Relaxed structures from a DFT study of WCl5 adsorbed on bare NiSi(010), in the setting Pnma, whose b is the shortest axis

They can include metastable forms and reference structures, such as a clean host or a free molecule. Learned potentials proposed many of the starting structures, and made any amorphous part.

A slab (Cl5Ni40Si40W, net moment 1.9 μB), relaxed in r2SCAN+rVV10 with the first 32 atoms held:
86
Lattice="10.1792 0 0 0 11.0949 0 0 0 28" pbc="T T F"
Si 4.181 0.468 5
Si 9.271 0.468 5
Si 1.636 2.305 5
Si 6.726 2.305 5
Ni 5.048 3.819 5
Ni 10.138 3.819 5
Ni 2.503 4.502 5
Ni 7.593 4.502 5
Si 4.181 6.016 5
Si 9.271 6.016 5
Si 1.636 7.853 5
Si 6.726 7.853 5
Ni 5.048 9.367 5
Ni 10.138 9.367 5
Ni 2.503 10.049 5
Ni 7.593 10.049 5
Ni 2.586 1.046 6.674
Ni 7.676 1.046 6.674
Ni 0.041 1.728 6.674
Ni 5.131 1.728 6.674
Si 3.453 3.242 6.674
Si 8.543 3.242 6.674
Si 0.908 5.079 6.674
Si 5.998 5.079 6.674
Ni 2.586 6.593 6.674
Ni 7.676 6.593 6.674
Ni 0.041 7.276 6.674
Ni 5.131 7.276 6.674
Si 3.453 8.79 6.674
Si 8.543 8.79 6.674
Si 0.908 10.627 6.674
Si 5.998 10.627 6.674
Si 4.193 5.823 8.19
Si 9.23 5.835 8.182
Si 6.748 7.996 8.208
Si 1.633 8.053 8.166
Si 4.162 0.543 8.375
Si 9.242 0.582 8.411
Si 1.633 2.214 8.418
Si 6.735 2.207 8.412
Ni 5.036 3.718 8.375
Ni 10.111 3.73 8.383
Ni 2.481 4.392 8.392
Ni 7.532 4.398 8.373
Ni 5.027 9.46 8.362
Ni 10.097 9.502 8.389
Ni 7.577 10.136 8.377
Ni 2.473 10.164 8.383
Ni 0.032 7.27 9.539
Ni 2.585 6.627 9.58
Ni 5.138 7.248 9.579
Ni 7.66 6.578 9.706
Si 0.871 5.194 9.888
Si 3.436 8.716 9.884
Si 8.503 8.701 9.919
Si 5.967 5.114 10.034
Ni 5.11 1.637 10.121
Ni 7.654 1.091 10.246
Ni 10.17 1.731 10.179
Si 8.495 3.357 10.235
Si 0.929 10.624 10.198
Si 6.031 10.567 10.18
Ni 2.57 1.136 10.257
Si 3.673 3.391 10.256
Ni 10.118 8.93 11.449
Si 1.602 2.826 11.481
Ni 2.481 4.988 11.466
Si 9.4 6.478 11.52
Si 4.209 6.579 11.534
Si 1.728 7.486 11.549
Ni 5.011 8.948 11.477
Si 6.589 2.661 11.623
Ni 10.062 4.222 11.576
Si 6.796 7.483 11.631
Ni 2.459 9.717 11.571
Ni 7.532 9.702 11.604
Si 4.156 0.111 11.67
Si 9.247 0.081 11.715
Ni 7.543 5.086 11.79
Ni 4.979 4.39 11.907
Cl 9.797 0.729 13.619
Cl 4.574 0.928 13.699
W 6.229 2.919 13.978
Cl 4.374 4.295 14.111
Cl 7.854 4.614 14.149
Cl 7.113 1.629 15.619

A slab (Cl5Ni40Si40W, net moment 1 μB), relaxed in r2SCAN+rVV10 with the first 32 atoms held:
86
Lattice="10.1792 0 0 0 11.0949 0 0 0 28" pbc="T T F"
Si 4.181 0.468 5
Si 9.271 0.468 5
Si 1.636 2.305 5
Si 6.726 2.305 5
Ni 5.048 3.819 5
Ni 10.138 3.819 5
Ni 2.503 4.502 5
Ni 7.593 4.502 5
Si 4.181 6.016 5
Si 9.271 6.016 5
Si 1.636 7.853 5
Si 6.726 7.853 5
Ni 5.048 9.367 5
Ni 10.138 9.367 5
Ni 2.503 10.049 5
Ni 7.593 10.049 5
Ni 2.586 1.046 6.674
Ni 7.676 1.046 6.674
Ni 0.041 1.728 6.674
Ni 5.131 1.728 6.674
Si 3.453 3.242 6.674
Si 8.543 3.242 6.674
Si 0.908 5.079 6.674
Si 5.998 5.079 6.674
Ni 2.586 6.593 6.674
Ni 7.676 6.593 6.674
Ni 0.041 7.276 6.674
Ni 5.131 7.276 6.674
Si 3.453 8.79 6.674
Si 8.543 8.79 6.674
Si 0.908 10.627 6.674
Si 5.998 10.627 6.674
Si 4.187 5.84 8.182
Si 9.269 5.834 8.171
Si 6.708 8.04 8.185
Si 1.618 8.061 8.177
Ni 7.558 4.396 8.349
Si 4.178 0.571 8.412
Si 9.268 0.576 8.414
Si 1.631 2.207 8.408
Si 6.713 2.207 8.405
Ni 5.027 3.717 8.372
Ni 10.122 3.712 8.369
Ni 2.472 4.394 8.369
Ni 5.002 9.477 8.395
Ni 10.097 9.506 8.445
Ni 7.578 10.147 8.364
Ni 2.483 10.162 8.368
Ni 2.576 6.625 9.548
Ni 7.665 6.607 9.57
Ni 0.015 7.261 9.587
Ni 5.103 7.264 9.624
Si 0.879 5.173 9.881
Si 5.969 5.155 9.893
Si 3.358 8.73 9.971
Si 8.447 8.711 9.974
Ni 2.589 1.131 10.197
Ni 7.652 1.099 10.201
Ni 0.037 1.659 10.243
Ni 5.113 1.68 10.225
Si 3.463 3.302 10.192
Si 8.607 3.3 10.168
Si 6.049 10.547 10.188
Si 1.213 10.454 10.324
Si 9.237 10.998 11.39
Ni 7.57 4.938 11.477
Ni 2.458 4.961 11.472
Si 1.675 7.274 11.548
Si 6.778 7.374 11.527
Ni 5.014 8.927 11.503
Ni 10.15 8.884 11.472
Si 6.701 2.742 11.612
Ni 4.992 4.152 11.579
Ni 10.072 4.226 11.581
Si 4.294 6.352 11.553
Si 9.333 6.443 11.569
Si 4.125 0.088 11.682
Si 1.57 2.711 11.698
Ni 7.479 9.621 11.794
Ni 2.528 9.4 11.969
Cl 1.743 2.176 13.689
W 4.539 10.126 13.816
Cl 6.943 10.453 13.878
Cl 2.195 9.777 14.165
Cl 4.867 7.918 14.455
Cl 4.463 0.854 15.156

A slab (Cl5Ni40Si40W), relaxed in rev-vdW-DF2 with the first 32 atoms held:
86
Lattice="10.2708 0 0 0 11.1947 0 0 0 28.252" pbc="T T F"
Si 4.219 0.472 5.045
Si 9.354 0.472 5.045
Si 1.651 2.326 5.045
Si 6.787 2.326 5.045
Ni 5.093 3.853 5.045
Ni 10.229 3.853 5.045
Ni 2.526 4.543 5.045
Ni 7.661 4.543 5.045
Si 4.219 6.07 5.045
Si 9.354 6.07 5.045
Si 1.651 7.924 5.045
Si 6.787 7.924 5.045
Ni 5.093 9.451 5.045
Ni 10.229 9.451 5.045
Ni 2.526 10.139 5.045
Ni 7.661 10.139 5.045
Ni 2.609 1.055 6.734
Ni 7.745 1.055 6.734
Ni 0.041 1.744 6.734
Ni 5.177 1.744 6.734
Si 3.484 3.271 6.734
Si 8.62 3.271 6.734
Si 0.916 5.125 6.734
Si 6.052 5.125 6.734
Ni 2.609 6.652 6.734
Ni 7.745 6.652 6.734
Ni 0.041 7.341 6.734
Ni 5.177 7.341 6.734
Si 3.484 8.869 6.734
Si 8.62 8.869 6.734
Si 0.916 10.723 6.734
Si 6.052 10.723 6.734
Si 4.213 5.903 8.262
Si 9.33 5.906 8.271
Si 1.646 8.084 8.275
Si 6.766 8.085 8.271
Ni 5.077 3.761 8.424
Ni 10.216 3.761 8.435
Ni 2.488 4.451 8.398
Ni 2.503 10.226 8.435
Si 4.171 0.574 8.484
Si 9.323 0.552 8.458
Si 1.656 2.225 8.503
Si 6.773 2.22 8.497
Ni 7.614 4.433 8.454
Ni 5.045 9.567 8.456
Ni 10.205 9.556 8.45
Ni 7.637 10.232 8.451
Ni 2.617 6.67 9.714
Ni 7.711 6.66 9.735
Ni 0.045 7.305 9.713
Ni 5.153 7.324 9.699
Si 0.915 5.193 9.99
Si 5.975 5.176 10.049
Si 8.6 8.772 9.972
Si 3.435 8.834 10.062
Ni 0.024 1.692 10.197
Si 8.708 3.329 10.244
Si 3.482 3.365 10.218
Ni 5.151 1.711 10.251
Si 1.012 10.638 10.298
Si 6.071 10.697 10.255
Ni 2.6 1.127 10.369
Ni 7.728 1.114 10.353
Ni 7.656 4.915 11.575
Ni 2.468 4.984 11.647
Ni 10.172 9.014 11.579
Ni 5.108 9.067 11.567
Si 9.376 0.094 11.732
Si 6.727 2.768 11.671
Ni 10.187 4.229 11.702
Si 4.317 6.471 11.656
Si 9.436 6.461 11.714
Si 1.724 7.537 11.651
Si 6.925 7.612 11.698
Ni 7.635 9.842 11.655
Si 1.55 2.658 11.816
Ni 4.961 4.172 11.796
Si 4.249 0.127 11.855
Ni 2.477 9.797 11.887
W 2.54 1.036 13.493
Cl 10.195 0.919 13.643
Cl 3.652 3.417 13.58
Cl 4.997 0.606 13.97
Cl 2.118 9.956 14.103
Cl 2.354 1.59 15.752

A slab (Cl5Ni40Si40W, net moment 0.9 μB), relaxed in vdW-DF2 with the first 32 atoms held:
86
Lattice="10.5823 0 0 0 11.5342 0 0 0 29.1088" pbc="T T F"
Si 4.347 0.486 5.198
Si 9.638 0.486 5.198
Si 1.701 2.396 5.198
Si 6.992 2.396 5.198
Ni 5.248 3.97 5.198
Ni 10.54 3.97 5.198
Ni 2.602 4.68 5.198
Ni 7.894 4.68 5.198
Si 4.347 6.254 5.198
Si 9.638 6.254 5.198
Si 1.701 8.164 5.198
Si 6.992 8.164 5.198
Ni 5.248 9.738 5.198
Ni 10.54 9.738 5.198
Ni 2.602 10.447 5.198
Ni 7.894 10.447 5.198
Ni 2.688 1.087 6.938
Ni 7.98 1.087 6.938
Ni 0.043 1.796 6.938
Ni 5.334 1.796 6.938
Si 3.59 3.37 6.938
Si 8.881 3.37 6.938
Si 0.944 5.28 6.938
Si 6.236 5.28 6.938
Ni 2.688 6.854 6.938
Ni 7.98 6.854 6.938
Ni 0.043 7.564 6.938
Ni 5.334 7.564 6.938
Si 3.59 9.138 6.938
Si 8.881 9.138 6.938
Si 0.944 11.048 6.938
Si 6.236 11.048 6.938
Si 4.337 0.461 8.619
Si 1.646 2.423 8.621
Ni 5.258 3.983 8.649
Ni 10.535 3.98 8.645
Si 4.321 6.202 8.623
Si 9.581 6.21 8.617
Si 1.668 8.224 8.61
Si 6.953 8.203 8.639
Ni 2.602 10.437 8.623
Si 9.646 0.495 8.695
Si 6.973 2.403 8.652
Ni 2.603 4.639 8.671
Ni 7.893 4.619 8.708
Ni 5.238 9.786 8.688
Ni 10.541 9.79 8.7
Ni 7.913 10.443 8.66
Ni 2.697 1.139 10.261
Si 0.952 5.329 10.341
Ni 2.643 6.912 10.277
Ni 0.003 7.511 10.292
Ni 5.261 7.541 10.31
Si 8.864 9.047 10.334
Ni 7.993 1.127 10.422
Ni 5.306 1.764 10.371
Si 3.643 3.344 10.424
Si 9.028 3.302 10.429
Si 6.192 5.326 10.416
Ni 7.927 6.888 10.353
Si 3.518 9.128 10.411
Si 1.09 11.046 10.444
Si 6.24 11.133 10.4
Ni 0.098 1.672 10.562
Ni 2.577 4.713 11.844
Ni 7.932 4.71 11.826
Ni 10.472 9.722 11.819
Ni 5.178 9.784 11.834
Si 6.972 2.639 11.863
Ni 0.054 3.998 11.934
Ni 7.816 10.34 11.853
Si 4.282 6.251 12.026
Si 6.883 8.234 12.04
Si 9.519 0.325 12.15
Si 4.203 0.448 12.066
Ni 5.206 4.098 12.095
Si 9.715 6.138 12.057
Si 1.586 8.119 12.056
Si 1.877 2.449 12.189
Ni 2.535 10.269 12.172
Cl 9.265 1.087 14.133
W 3.23 1.329 14.302
Cl 4.746 3.28 14.407
Cl 1.81 10.916 14.48
Cl 5.037 0.064 15.158
Cl 1.636 2.673 15.397

A slab (Cl5Ni40Si40W, net moment 1.2 μB), relaxed in rev-vdW-DF2 with the first 32 atoms held:
86
Lattice="10.2708 0 0 0 11.1947 0 0 0 28.252" pbc="T T F"
Si 4.219 0.472 5.045
Si 9.354 0.472 5.045
Si 1.651 2.326 5.045
Si 6.787 2.326 5.045
Ni 5.093 3.853 5.045
Ni 10.229 3.853 5.045
Ni 2.526 4.543 5.045
Ni 7.661 4.543 5.045
Si 4.219 6.07 5.045
Si 9.354 6.07 5.045
Si 1.651 7.924 5.045
Si 6.787 7.924 5.045
Ni 5.093 9.451 5.045
Ni 10.229 9.451 5.045
Ni 2.526 10.139 5.045
Ni 7.661 10.139 5.045
Ni 2.609 1.055 6.734
Ni 7.745 1.055 6.734
Ni 0.041 1.744 6.734
Ni 5.177 1.744 6.734
Si 3.484 3.271 6.734
Si 8.62 3.271 6.734
Si 0.916 5.125 6.734
Si 6.052 5.125 6.734
Ni 2.609 6.652 6.734
Ni 7.745 6.652 6.734
Ni 0.041 7.341 6.734
Ni 5.177 7.341 6.734
Si 3.484 8.869 6.734
Si 8.62 8.869 6.734
Si 0.916 10.723 6.734
Si 6.052 10.723 6.734
Si 1.636 8.109 8.25
Si 4.22 5.892 8.267
Si 9.302 5.902 8.266
Si 6.798 8.056 8.289
Si 4.183 0.549 8.445
Ni 5.08 3.76 8.444
Ni 10.198 3.769 8.448
Ni 7.601 4.435 8.449
Ni 5.073 9.549 8.435
Si 9.311 0.585 8.482
Si 1.635 2.237 8.491
Si 6.783 2.222 8.486
Ni 2.503 4.436 8.451
Ni 10.186 9.582 8.456
Ni 2.491 10.248 8.457
Ni 7.642 10.221 8.451
Ni 2.604 6.689 9.689
Ni 0.03 7.322 9.657
Ni 5.182 7.31 9.686
Ni 7.724 6.64 9.817
Si 0.892 5.221 9.967
Si 3.478 8.8 9.966
Si 8.59 8.781 10
Si 6.024 5.15 10.11
Ni 5.154 1.654 10.201
Ni 2.592 1.145 10.338
Ni 7.725 1.099 10.343
Ni 10.264 1.742 10.253
Si 3.668 3.409 10.311
Si 8.59 3.384 10.313
Si 0.939 10.708 10.275
Si 6.091 10.656 10.269
Si 1.611 2.808 11.637
Ni 2.497 5.001 11.573
Si 4.254 6.589 11.642
Ni 5.058 9.039 11.594
Ni 10.207 9.013 11.564
Si 6.668 2.661 11.73
Ni 10.165 4.239 11.671
Si 9.483 6.486 11.652
Si 1.758 7.58 11.675
Ni 2.485 9.817 11.662
Ni 7.612 9.8 11.7
Si 4.18 0.123 11.764
Si 9.342 0.084 11.809
Si 6.873 7.577 11.761
Ni 7.598 5.058 11.88
Ni 5.018 4.367 11.98
Cl 10.011 0.703 13.709
Cl 4.54 1.08 13.818
W 6.245 2.982 14.036
Cl 4.423 4.412 14.221
Cl 7.829 4.684 14.347
Cl 7.27 1.562 15.466

A slab (Cl5Ni40Si40W), relaxed in vdW-DF2 with the first 32 atoms held:
86
Lattice="10.5823 0 0 0 11.5342 0 0 0 29.1088" pbc="T T F"
Si 4.347 0.486 5.198
Si 9.638 0.486 5.198
Si 1.701 2.396 5.198
Si 6.992 2.396 5.198
Ni 5.248 3.97 5.198
Ni 10.54 3.97 5.198
Ni 2.602 4.68 5.198
Ni 7.894 4.68 5.198
Si 4.347 6.254 5.198
Si 9.638 6.254 5.198
Si 1.701 8.164 5.198
Si 6.992 8.164 5.198
Ni 5.248 9.738 5.198
Ni 10.54 9.738 5.198
Ni 2.602 10.447 5.198
Ni 7.894 10.447 5.198
Ni 2.688 1.087 6.938
Ni 7.98 1.087 6.938
Ni 0.043 1.796 6.938
Ni 5.334 1.796 6.938
Si 3.59 3.37 6.938
Si 8.881 3.37 6.938
Si 0.944 5.28 6.938
Si 6.236 5.28 6.938
Ni 2.688 6.854 6.938
Ni 7.98 6.854 6.938
Ni 0.043 7.564 6.938
Ni 5.334 7.564 6.938
Si 3.59 9.138 6.938
Si 8.881 9.138 6.938
Si 0.944 11.048 6.938
Si 6.236 11.048 6.938
Si 4.319 6.186 8.591
Si 9.583 6.179 8.584
Si 1.675 8.232 8.595
Si 6.958 8.2 8.626
Si 4.319 0.512 8.676
Si 9.585 0.511 8.666
Si 1.683 2.387 8.683
Si 6.971 2.363 8.704
Ni 5.262 3.959 8.67
Ni 10.539 3.964 8.653
Ni 2.604 4.623 8.654
Ni 7.889 4.608 8.695
Ni 5.256 9.806 8.7
Ni 10.534 9.811 8.686
Ni 7.897 10.447 8.665
Ni 2.612 10.46 8.66
Ni 0.014 7.507 10.195
Si 0.953 5.336 10.316
Ni 2.653 6.875 10.253
Ni 7.948 6.863 10.334
Ni 5.307 7.5 10.27
Si 3.566 9.031 10.303
Si 8.865 9.038 10.309
Ni 0 1.764 10.424
Si 3.655 3.376 10.435
Si 6.234 5.328 10.35
Si 0.97 11.139 10.423
Si 6.264 11.135 10.434
Ni 2.685 1.166 10.515
Ni 5.319 1.76 10.487
Si 8.877 3.357 10.473
Ni 7.96 1.182 10.6
Ni 10.523 9.643 11.761
Ni 5.205 9.662 11.764
Ni 10.511 4.093 11.898
Ni 2.576 4.766 11.882
Ni 2.53 10.276 11.857
Ni 7.864 10.333 11.865
Si 1.668 2.641 12.015
Ni 5.248 4.14 12.013
Ni 7.841 4.765 12.019
Si 9.691 6.249 11.985
Si 4.303 6.282 12.028
Si 6.965 8.223 12.018
Si 4.258 0.232 12.098
Si 9.634 0.247 12.11
Si 1.652 8.12 12.059
Si 6.95 2.573 12.197
Cl 10.146 0.891 14.087
Cl 4.472 0.778 14.159
W 6.5 3.77 14.301
Cl 7.54 5.777 14.796
Cl 4.403 4.099 15.233
Cl 7.444 2.23 15.716
